Relaxed surfaces of AlFe2Co3 (P-3m1)

Miller indices refer to the conventional cell with roughly a = 4.0 Å, c = 4.9 Å. A slab's termination, or an adsorbate's site, needn't be the most stable one. Unless it was free, the lattice is the bulk crystal's, which may come from another functional.

A (10-12) slab (4 Al, 12 Co and 8 Fe atoms, net moment 38.6 μB), relaxed in RPBE:
24
Lattice="4.0633 0 0 0 8.6369 0 0 0 20.3344" pbc="T T F"
Al 0 2.908 7.012
Fe 0 5.785 7.109
Fe 0 0.039 7.175
Co 2.032 1.459 7.179
Co 2.032 4.381 7.23
Co 2.032 7.209 7.197
Fe 2.032 2.894 9.121
Co 0 4.344 9.131
Co 0 7.209 9.105
Al 2.032 0.042 9.177
Co 0 1.507 9.174
Fe 2.032 5.803 9.153
Fe 0 0.036 11.181
Co 2.032 1.494 11.203
Fe 0 2.944 11.214
Co 2.032 4.331 11.16
Al 0 5.796 11.157
Co 2.032 7.266 11.229
Co 0 1.457 13.104
Co 0 7.266 13.137
Fe 2.032 0.053 13.225
Co 0 4.38 13.155
Fe 2.032 5.8 13.159
Al 2.032 2.931 13.323

A (10-12) slab with H added as an adsorbate (8 Al, 24 Co, 16 Fe and 1 H atoms, net moment 76.7 μB), relaxed in RPBE with the first 24 atoms held:
49
Lattice="8.1266 0 0 0 8.6369 0 0 0 20.3344" pbc="T T F"
Al 0 2.908 5.762
Al 4.063 2.908 5.762
Fe 0 0.039 5.925
Fe 4.063 0.039 5.925
Co 2.032 1.459 5.929
Co 6.095 1.459 5.929
Fe 0 5.785 5.859
Fe 4.063 5.785 5.859
Co 2.032 7.209 5.947
Co 6.095 7.209 5.947
Co 2.032 4.381 5.98
Co 6.095 4.381 5.98
Al 2.032 0.042 7.927
Al 6.095 0.042 7.927
Co 0 1.507 7.924
Co 4.063 1.507 7.924
Fe 2.032 2.894 7.871
Fe 6.095 2.894 7.871
Co 0 4.344 7.881
Co 4.063 4.344 7.881
Fe 2.032 5.803 7.903
Fe 6.095 5.803 7.903
Co 0 7.209 7.855
Co 4.063 7.209 7.855
Fe -0.001 0.031 9.932
Fe 4.063 0.039 9.929
Co 2.031 4.333 9.908
Co 6.093 4.332 9.907
Al 0 5.798 9.894
Al 4.065 5.798 9.906
Co 2.027 1.491 9.953
Co 6.099 1.492 9.955
Fe 0.001 2.949 9.971
Fe 4.063 2.942 9.96
Co 2.03 7.266 9.979
Co 6.093 7.267 9.978
Co 0.002 1.453 11.853
Co 4.063 1.464 11.851
Co -0.001 4.417 11.902
Co 4.063 4.376 11.892
Fe 2.065 5.801 11.921
Fe 6.077 5.8 11.938
Co 0.002 7.243 11.896
Co 4.067 7.27 11.88
Fe 2.031 0.051 11.976
Fe 6.09 0.057 11.977
Al 2.017 2.946 12.062
Al 6.108 2.947 12.066
H 7.73 5.818 12.847

A (10-12) slab with H added as an adsorbate (8 Al, 24 Co, 16 Fe and 1 H atoms, net moment 76.6 μB), relaxed in RPBE with the first 24 atoms held:
49
Lattice="8.1266 0 0 0 8.6369 0 0 0 20.3344" pbc="T T F"
Al 0 2.908 5.762
Al 4.063 2.908 5.762
Fe 0 0.039 5.925
Fe 4.063 0.039 5.925
Co 2.032 1.459 5.929
Co 6.095 1.459 5.929
Fe 0 5.785 5.859
Fe 4.063 5.785 5.859
Co 2.032 7.209 5.947
Co 6.095 7.209 5.947
Co 2.032 4.381 5.98
Co 6.095 4.381 5.98
Al 2.032 0.042 7.927
Al 6.095 0.042 7.927
Co 0 1.507 7.924
Co 4.063 1.507 7.924
Fe 2.032 2.894 7.871
Fe 6.095 2.894 7.871
Co 0 4.344 7.881
Co 4.063 4.344 7.881
Fe 2.032 5.803 7.903
Fe 6.095 5.803 7.903
Co 0 7.209 7.855
Co 4.063 7.209 7.855
Fe 0 0.033 9.925
Fe 4.063 0.037 9.93
Co 2.032 4.335 9.911
Co 6.095 4.335 9.911
Al 0 5.798 9.893
Al 4.063 5.798 9.908
Co 2.029 1.492 9.952
Co 6.097 1.492 9.952
Fe 0 2.945 9.96
Fe 4.063 2.945 9.962
Co 2.031 7.265 9.981
Co 6.096 7.265 9.981
Co 0 1.459 11.845
Co 4.063 1.461 11.85
Co 0 4.391 11.892
Co 4.063 4.386 11.896
Fe 2.039 5.801 11.943
Fe 6.088 5.801 11.943
Co 0 7.26 11.889
Co 4.063 7.266 11.882
Fe 2.033 0.057 11.976
Fe 6.093 0.057 11.976
Al 2.024 2.942 12.066
Al 6.103 2.942 12.066
H 0 5.814 12.842

A (10-12) slab with H added as an adsorbate (8 Al, 24 Co, 16 Fe and 1 H atoms, net moment 76.7 μB), relaxed in RPBE with the first 24 atoms held:
49
Lattice="8.1266 0 0 0 8.6369 0 0 0 20.3344" pbc="T T F"
Al 0 2.908 5.762
Al 4.063 2.908 5.762
Fe 0 0.039 5.925
Fe 4.063 0.039 5.925
Co 2.032 1.459 5.929
Co 6.095 1.459 5.929
Fe 0 5.785 5.859
Fe 4.063 5.785 5.859
Co 2.032 7.209 5.947
Co 6.095 7.209 5.947
Co 2.032 4.381 5.98
Co 6.095 4.381 5.98
Al 2.032 0.042 7.927
Al 6.095 0.042 7.927
Co 0 1.507 7.924
Co 4.063 1.507 7.924
Fe 2.032 2.894 7.871
Fe 6.095 2.894 7.871
Co 0 4.344 7.881
Co 4.063 4.344 7.881
Fe 2.032 5.803 7.903
Fe 6.095 5.803 7.903
Co 0 7.209 7.855
Co 4.063 7.209 7.855
Fe 4.061 0.033 9.925
Fe 8.122 0.039 9.921
Co 6.093 1.493 9.949
Co 2.031 4.34 9.921
Co 6.094 4.331 9.908
Al 4.062 5.798 9.904
Al 8.124 5.796 9.907
Co 2.03 1.485 9.962
Fe 0 2.945 9.966
Fe 4.06 2.943 9.963
Co 2.03 7.266 9.968
Co 6.1 7.266 9.984
Co 4.051 1.448 11.845
Co 8.114 1.458 11.845
Co 4.051 4.385 11.896
Co 8.115 4.375 11.899
Fe 2.031 5.803 11.927
Fe 6.087 5.796 11.91
Co 4.077 7.266 11.881
Co 8.113 7.261 11.896
Fe 2.029 0.044 11.99
Fe 6.09 0.054 11.976
Al 2.025 2.929 12.069
Al 6.083 2.931 12.061
H 1.333 7.205 12.923

A (10-12) slab with N added as an adsorbate (8 Al, 24 Co, 16 Fe and 1 N atoms, net moment 75.8 μB), relaxed in RPBE with the first 24 atoms held:
49
Lattice="8.1266 0 0 0 8.6369 0 0 0 20.3344" pbc="T T F"
Al 0 2.908 5.762
Al 4.063 2.908 5.762
Fe 0 0.039 5.925
Fe 4.063 0.039 5.925
Co 2.032 1.459 5.929
Co 6.095 1.459 5.929
Fe 0 5.785 5.859
Fe 4.063 5.785 5.859
Co 2.032 7.209 5.947
Co 6.095 7.209 5.947
Co 2.032 4.381 5.98
Co 6.095 4.381 5.98
Al 2.032 0.042 7.927
Al 6.095 0.042 7.927
Co 0 1.507 7.924
Co 4.063 1.507 7.924
Fe 2.032 2.894 7.871
Fe 6.095 2.894 7.871
Co 0 4.344 7.881
Co 4.063 4.344 7.881
Fe 2.032 5.803 7.903
Fe 6.095 5.803 7.903
Co 0 7.209 7.855
Co 4.063 7.209 7.855
Fe 0.006 0.036 9.937
Fe 4.057 0.036 9.937
Co 2.032 1.514 9.934
Fe 4.079 2.946 9.937
Fe 8.111 2.946 9.937
Co 2.032 4.308 9.886
Co 6.095 4.345 9.915
Al 0.008 5.811 9.925
Al 4.055 5.811 9.925
Co 6.095 1.483 9.951
Co 2.032 7.271 9.969
Co 6.095 7.27 10.008
Co 4.082 1.493 11.829
Co 8.108 1.493 11.829
Co 4.08 4.346 11.878
Co 8.11 4.346 11.878
Fe 2.032 5.56 11.933
Fe 6.095 5.798 11.918
Co 0.127 7.272 11.948
Co 3.937 7.272 11.948
Fe 6.095 0.054 11.976
Fe 2.032 0.31 12.017
Al 2.032 2.931 12.087
Al 6.095 2.931 12.071
N 2.032 7.238 12.606

A (10-12) slab with N added as an adsorbate (8 Al, 24 Co, 16 Fe and 1 N atoms, net moment 75.3 μB), relaxed in RPBE with the first 24 atoms held:
49
Lattice="8.1266 0 0 0 8.6369 0 0 0 20.3344" pbc="T T F"
Al 0 2.908 5.762
Al 4.063 2.908 5.762
Fe 0 0.039 5.925
Fe 4.063 0.039 5.925
Co 2.032 1.459 5.929
Co 6.095 1.459 5.929
Fe 0 5.785 5.859
Fe 4.063 5.785 5.859
Co 2.032 7.209 5.947
Co 6.095 7.209 5.947
Co 2.032 4.381 5.98
Co 6.095 4.381 5.98
Al 2.032 0.042 7.927
Al 6.095 0.042 7.927
Co 0 1.507 7.924
Co 4.063 1.507 7.924
Fe 2.032 2.894 7.871
Fe 6.095 2.894 7.871
Co 0 4.344 7.881
Co 4.063 4.344 7.881
Fe 2.032 5.803 7.903
Fe 6.095 5.803 7.903
Co 0 7.209 7.855
Co 4.063 7.209 7.855
Fe 0.006 0.033 9.926
Fe 4.057 0.035 9.931
Co 2.028 1.504 9.937
Co 6.096 1.488 9.949
Fe 4.067 2.946 9.947
Co 2.028 4.323 9.892
Co 6.094 4.337 9.909
Al 0.009 5.803 9.911
Al 4.052 5.811 9.928
Fe 8.122 2.947 9.96
Co 2.026 7.275 9.962
Co 6.094 7.265 9.988
Co 0.007 1.446 11.835
Co 4.058 1.482 11.824
Co 4.059 4.343 11.878
Co 0.009 4.391 11.887
Fe 6.096 5.789 11.915
Co 4.078 7.269 11.937
Co 8.088 7.266 11.912
Fe 2.035 0.119 12.011
Fe 6.099 0.061 11.978
Fe 2.041 5.728 11.961
Al 2.015 2.926 12.062
Al 6.113 2.93 12.058
N 2.487 7.223 12.877

A (10-12) slab with N added as an adsorbate (8 Al, 24 Co, 16 Fe and 1 N atoms, net moment 75.3 μB), relaxed in RPBE with the first 24 atoms held:
49
Lattice="8.1266 0 0 0 8.6369 0 0 0 20.3344" pbc="T T F"
Al 0 2.908 5.762
Al 4.063 2.908 5.762
Fe 0 0.039 5.925
Fe 4.063 0.039 5.925
Co 2.032 1.459 5.929
Co 6.095 1.459 5.929
Fe 0 5.785 5.859
Fe 4.063 5.785 5.859
Co 2.032 7.209 5.947
Co 6.095 7.209 5.947
Co 2.032 4.381 5.98
Co 6.095 4.381 5.98
Al 2.032 0.042 7.927
Al 6.095 0.042 7.927
Co 0 1.507 7.924
Co 4.063 1.507 7.924
Fe 2.032 2.894 7.871
Fe 6.095 2.894 7.871
Co 0 4.344 7.881
Co 4.063 4.344 7.881
Fe 2.032 5.803 7.903
Fe 6.095 5.803 7.903
Co 0 7.209 7.855
Co 4.063 7.209 7.855
Fe 4.063 0.025 9.924
Fe 0 0.055 9.889
Co 2.037 1.495 9.938
Co 6.09 1.495 9.938
Fe 0 2.92 9.923
Co 2.023 4.339 9.936
Co 6.104 4.339 9.936
Al 0 5.789 9.923
Al 4.063 5.801 9.912
Fe 4.063 2.958 9.964
Co 2.017 7.261 10.002
Co 6.109 7.26 10.002
Co 0 1.458 11.81
Co 4.063 1.465 11.831
Co 0 4.181 11.928
Co 4.063 4.423 11.907
Co 4.063 7.236 11.895
Co 0 7.452 11.912
Fe 2.067 0.096 11.968
Fe 6.059 0.096 11.968
Fe 1.996 5.807 12.004
Fe 6.13 5.806 12.004
Al 2.063 2.907 12.07
Al 6.064 2.907 12.07
N 0 5.815 12.558

A (10-12) slab (8 Al, 24 Co and 16 Fe atoms, net moment 77 μB), relaxed in RPBE with the first 24 atoms held:
48
Lattice="8.1266 0 0 0 8.6369 0 0 0 20.3344" pbc="T T F"
Al 0 2.908 5.762
Al 4.063 2.908 5.762
Fe 0 0.039 5.925
Fe 4.063 0.039 5.925
Co 2.032 1.459 5.929
Co 6.095 1.459 5.929
Fe 0 5.785 5.859
Fe 4.063 5.785 5.859
Co 2.032 7.209 5.947
Co 6.095 7.209 5.947
Co 2.032 4.381 5.98
Co 6.095 4.381 5.98
Al 2.032 0.042 7.927
Al 6.095 0.042 7.927
Co 0 1.507 7.924
Co 4.063 1.507 7.924
Fe 2.032 2.894 7.871
Fe 6.095 2.894 7.871
Co 0 4.344 7.881
Co 4.063 4.344 7.881
Fe 2.032 5.803 7.903
Fe 6.095 5.803 7.903
Co 0 7.209 7.855
Co 4.063 7.209 7.855
Fe 0 0.036 9.929
Fe 4.063 0.035 9.929
Co 2.032 4.333 9.91
Co 6.095 4.333 9.91
Al 0 5.797 9.909
Al 4.063 5.797 9.908
Co 2.032 1.493 9.951
Co 6.095 1.493 9.951
Fe 0 2.945 9.961
Fe 4.063 2.946 9.962
Co 2.031 7.267 9.981
Co 6.095 7.267 9.981
Co 0 1.46 11.85
Co 4.063 1.458 11.85
Co 0 4.379 11.902
Co 4.063 4.384 11.902
Fe 2.03 5.801 11.914
Fe 6.096 5.801 11.914
Co 0 7.27 11.886
Co 4.063 7.268 11.886
Fe 2.032 0.061 11.975
Fe 6.095 0.061 11.975
Al 2.033 2.93 12.066
Al 6.094 2.93 12.066
